Relaxed structures: Fm-3m SrCl2(110) on R-3m SrCN2(01-12)

2 cells of SrCl2(110) on 3 of SrCN2(01-12), with [001] along [20-2-1]; the film is strained by −1.7% and −2.7% in the plane and +2.3% along its normal. The learned potential PET-MAD placed the film on the substrate, for up to three pairs of terminations. DFT then relaxed up to 6 Å on each side of the interface, with the rest of the substrate held and the rest of the film rigid, and the same atoms of each slab alone.

The interface (18 C, 32 Cl, 36 N and 34 Sr atoms), relaxed in r2SCAN+rVV10:
120
Lattice="3.9522 5.533 0 -7.9044 5.533 0 0 0 50.4" pbc="T T F"
N 0.002 2.302 6.975
N -3.95 7.835 6.975
N 0.002 7.835 6.975
C 0.003 1.136 7.328
C -3.95 6.669 7.328
C 0.003 6.669 7.328
Sr -1.973 3.843 7.372
Sr 1.979 3.843 7.372
Sr -1.973 9.376 7.372
N -3.949 5.491 7.711
N 0.003 5.491 7.711
N -3.949 11.024 7.711
N -1.977 3.756 9.935
N 1.975 3.756 9.935
N -1.977 9.289 9.935
C -1.977 2.625 10.411
Sr -3.952 5.396 10.372
Sr 0.001 5.396 10.372
C -5.929 8.158 10.411
C -1.977 8.158 10.411
Sr -3.952 10.929 10.372
N -1.977 1.496 10.891
N -5.929 7.029 10.891
N -1.977 7.029 10.891
N -3.952 5.188 13.005
N 0 5.188 13.005
N -3.952 10.721 13.005
C -3.952 4.065 13.513
C 0 4.065 13.513
Sr -5.928 6.832 13.513
Sr -1.976 6.832 13.513
Sr 1.976 6.832 13.513
C -3.952 9.598 13.513
N -3.952 2.942 14.021
N 0 2.942 14.021
N -3.952 8.475 14.021
N -5.928 6.599 16.123
N -1.976 6.599 16.123
N 1.976 6.599 16.123
Sr 0 2.71 16.631
C -5.928 5.476 16.631
C -1.976 5.476 16.631
C 1.976 5.476 16.631
Sr -3.952 8.243 16.631
Sr 0 8.243 16.631
N -5.928 4.354 17.139
N -1.976 4.354 17.139
N 1.976 4.354 17.139
N -0.029 2.444 19.201
N -3.885 8.104 19.215
N -0.042 8.021 19.282
C -3.898 6.952 19.638
C -0.067 1.321 19.695
Sr -5.916 4.223 19.723
C 0.014 6.878 19.734
Sr 1.958 4.031 19.767
Sr -1.971 4.108 19.784
N -3.917 5.81 20.089
N -0.089 0.202 20.209
N 0.061 5.741 20.206
N -5.928 8.011 22.177
N -1.92 2.216 22.368
N -5.891 4.491 22.389
C -1.987 3.434 22.481
N -2.051 4.664 22.463
Sr -4 6.242 22.643
Sr 0.074 0.714 22.718
C 1.998 3.539 22.79
Sr 0.011 6.202 22.781
C -1.96 8.907 22.888
N 2.016 4.637 23.364
N -1.985 7.771 23.374
Cl -4.885 7.395 25.552
Cl 1.003 7.499 25.631
Cl -1.011 4.81 25.667
Cl -3.08 10.417 25.652
Sr 1.93 4.673 25.907
Sr -1.964 7.625 25.909
Sr -1.994 3.384 28.135
Sr -5.957 6.137 28.178
Cl 0.96 3.334 28.273
Cl 2.918 6.12 28.288
Cl -2.988 6.184 28.271
Cl -0.987 8.941 28.282
Cl -1.022 4.735 30.748
Sr 1.949 4.757 30.748
Cl -4.974 7.501 30.748
Sr -2.003 7.523 30.748
Cl 0.967 7.547 30.748
Cl -2.985 10.314 30.748
Sr -2.003 3.374 33.265
Cl 0.967 3.398 33.266
Sr -5.955 6.14 33.265
Cl 2.93 6.118 33.265
Cl -2.985 6.164 33.266
Cl -1.022 8.884 33.265
Cl -1.022 4.735 35.783
Sr 1.949 4.757 35.782
Cl -4.974 7.501 35.783
Sr -2.003 7.523 35.782
Cl 0.967 7.547 35.783
Cl -2.985 10.314 35.783
Sr -2.003 3.374 38.3
Cl 0.967 3.398 38.3
Sr -5.955 6.14 38.3
Cl 2.93 6.118 38.3
Cl -2.985 6.164 38.3
Cl -1.022 8.884 38.3
Cl -1.013 4.753 40.773
Cl -4.966 7.519 40.773
Cl 0.957 7.537 40.776
Cl -2.996 10.303 40.776
Sr 1.949 4.761 40.926
Sr -2.004 7.527 40.926
Sr -2.005 3.379 43.092
Sr -5.957 6.146 43.092
Cl 0.943 3.373 43.413
Cl -3.01 6.14 43.413
Cl 2.954 6.152 43.416
Cl -0.998 8.919 43.416

The strained slab of Fm-3m SrCl2(110) alone (32 Cl and 16 Sr atoms), relaxed in r2SCAN+rVV10:
48
Lattice="3.9522 5.533 0 -7.9044 5.533 0 0 0 32" pbc="T T F"
Cl -1.002 4.764 7.111
Cl -4.954 7.531 7.114
Cl 0.937 7.516 7.115
Cl -3.016 10.282 7.112
Sr 1.944 4.759 7.429
Sr -2.008 7.524 7.429
Sr -2.006 3.372 9.595
Sr -5.957 6.14 9.593
Cl 0.952 3.378 9.744
Cl -2.999 6.144 9.745
Cl 2.941 6.135 9.745
Cl -1.013 8.902 9.746
Cl -1.026 4.73 12.22
Sr 1.945 4.752 12.22
Cl -4.978 7.496 12.22
Sr -2.007 7.519 12.22
Cl 0.963 7.542 12.22
Cl -2.989 10.309 12.22
Sr -2.007 3.369 14.737
Cl 0.963 3.393 14.738
Sr -5.959 6.135 14.737
Cl 2.926 6.113 14.738
Cl -2.989 6.159 14.738
Cl -1.026 8.88 14.738
Cl -1.026 4.73 17.255
Sr 1.945 4.752 17.255
Cl -4.978 7.496 17.255
Sr -2.007 7.519 17.255
Cl 0.963 7.542 17.255
Cl -2.989 10.309 17.255
Sr -2.007 3.369 19.772
Cl 0.963 3.393 19.773
Sr -5.959 6.135 19.772
Cl 2.926 6.113 19.772
Cl -2.989 6.159 19.773
Cl -1.026 8.88 19.772
Cl -1.017 4.748 22.245
Cl -4.969 7.514 22.245
Cl 0.953 7.532 22.249
Cl -2.999 10.298 22.249
Sr 1.945 4.756 22.398
Sr -2.008 7.522 22.398
Sr -2.008 3.374 24.564
Sr -5.961 6.141 24.564
Cl 0.939 3.368 24.885
Cl -3.013 6.135 24.885
Cl 2.951 6.147 24.889
Cl -1.002 8.914 24.889
